Relaxed surfaces of NbGa3Rh4 (P21/m)

Miller indices refer to the conventional cell with roughly a = 4.4 Å, b = 5.8 Å, c = 8.9 Å, beta = 98.1°. A slab's termination, or an adsorbate's site, needn't be the most stable one. Unless it was free, the lattice is the bulk crystal's, which may come from another functional.

A (001) slab (6 Ga, 2 Nb and 8 Rh atoms), relaxed in RPBE:
16
Lattice="4.5222 0 0 0 5.8891 0 0 0 21.5413" pbc="T T F"
Ga 4.509 1.472 7.203
Ga 4.499 4.417 7.352
Rh 2.245 0.058 7.557
Rh 2.245 2.886 7.557
Rh 4.44 0.022 9.643
Rh 4.44 2.923 9.643
Nb 2.171 4.417 9.561
Ga 2.16 1.472 9.741
Ga 4.235 4.417 11.8
Rh 1.955 2.966 11.899
Rh 1.955 5.867 11.899
Nb 4.224 1.472 11.98
Rh 4.15 3.003 13.984
Rh 4.15 5.831 13.984
Ga 1.896 1.472 14.19
Ga 1.886 4.417 14.338

A (001) slab with H added as an adsorbate (12 Ga, 1 H, 4 Nb and 16 Rh atoms), relaxed in RPBE with the first 16 atoms held:
33
Lattice="4.5222 5.8891 0 -4.5222 5.8891 0 0 0 21.5413" pbc="T T F"
Ga -0.013 1.472 5.953
Ga -0.013 7.361 5.953
Ga -0.023 4.417 6.102
Ga -0.023 10.306 6.102
Rh -2.277 5.947 6.307
Rh 2.245 5.947 6.307
Rh -2.277 8.776 6.307
Rh 2.245 8.776 6.307
Nb -2.351 4.417 8.311
Nb 2.171 4.417 8.311
Rh -0.082 2.923 8.393
Rh -0.082 5.911 8.393
Rh 4.44 5.911 8.393
Rh -0.082 8.812 8.393
Ga -2.362 7.361 8.491
Ga 2.16 7.361 8.491
Rh 1.98 2.967 10.648
Ga -0.257 4.409 10.557
Rh -2.542 5.867 10.648
Ga -0.257 10.314 10.557
Nb -0.271 1.472 10.728
Rh 1.995 5.868 10.651
Nb -0.266 7.361 10.712
Rh 1.995 8.855 10.651
Rh -0.321 5.812 12.737
Rh -0.321 8.911 12.737
Rh -0.323 2.919 12.829
Rh 4.199 5.915 12.829
Ga -2.486 7.361 12.891
Ga 1.864 7.361 12.909
Ga -2.586 4.416 13.111
Ga 1.936 4.418 13.111
H -0.247 1.472 13.904

A (001) slab with H added as an adsorbate (12 Ga, 1 H, 4 Nb and 16 Rh atoms), relaxed in RPBE with the first 16 atoms held:
33
Lattice="4.5222 5.8891 0 -4.5222 5.8891 0 0 0 21.5413" pbc="T T F"
Ga -0.013 1.472 5.953
Ga -0.013 7.361 5.953
Ga -0.023 4.417 6.102
Ga -0.023 10.306 6.102
Rh -2.277 5.947 6.307
Rh 2.245 5.947 6.307
Rh -2.277 8.776 6.307
Rh 2.245 8.776 6.307
Nb -2.351 4.417 8.311
Nb 2.171 4.417 8.311
Rh -0.082 2.923 8.393
Rh -0.082 5.911 8.393
Rh 4.44 5.911 8.393
Rh -0.082 8.812 8.393
Ga -2.362 7.361 8.491
Ga 2.16 7.361 8.491
Ga -0.26 10.305 10.544
Rh 1.958 2.961 10.649
Ga -0.266 4.42 10.555
Rh 2.009 8.856 10.65
Nb -0.275 1.455 10.713
Rh -2.538 5.862 10.663
Rh 1.971 5.867 10.656
Nb -0.274 7.362 10.734
Rh 4.187 5.885 12.74
Rh -0.374 8.93 12.725
Rh -0.415 3.048 12.822
Rh -0.336 5.903 12.764
Ga -2.594 7.376 12.917
Ga 1.905 4.429 13.03
Ga 1.904 7.401 12.955
Ga -2.634 4.416 13.115
H 0.061 2.891 14.346

A (001) slab with H added as an adsorbate (12 Ga, 1 H, 4 Nb and 16 Rh atoms), relaxed in RPBE with the first 16 atoms held:
33
Lattice="4.5222 5.8891 0 -4.5222 5.8891 0 0 0 21.5413" pbc="T T F"
Ga -0.013 1.472 5.953
Ga -0.013 7.361 5.953
Ga -0.023 4.417 6.102
Ga -0.023 10.306 6.102
Rh -2.277 5.947 6.307
Rh 2.245 5.947 6.307
Rh -2.277 8.776 6.307
Rh 2.245 8.776 6.307
Nb -2.351 4.417 8.311
Nb 2.171 4.417 8.311
Rh -0.082 2.923 8.393
Rh -0.082 5.911 8.393
Rh 4.44 5.911 8.393
Rh -0.082 8.812 8.393
Ga -2.362 7.361 8.491
Ga 2.16 7.361 8.491
Ga -0.245 4.417 10.541
Ga -0.255 10.306 10.555
Nb -0.264 1.473 10.711
Rh 1.995 2.966 10.656
Rh -2.54 5.865 10.662
Rh 1.995 5.868 10.656
Nb -0.264 7.361 10.711
Rh 1.982 8.858 10.662
Rh -0.304 2.98 12.735
Rh -0.304 5.854 12.735
Rh 4.139 5.815 12.765
Rh -0.384 8.907 12.765
Ga -2.587 7.363 12.94
Ga 1.935 7.359 12.94
Ga -2.461 4.417 12.997
Ga 1.892 4.417 13.064
H 0.332 10.306 13.797
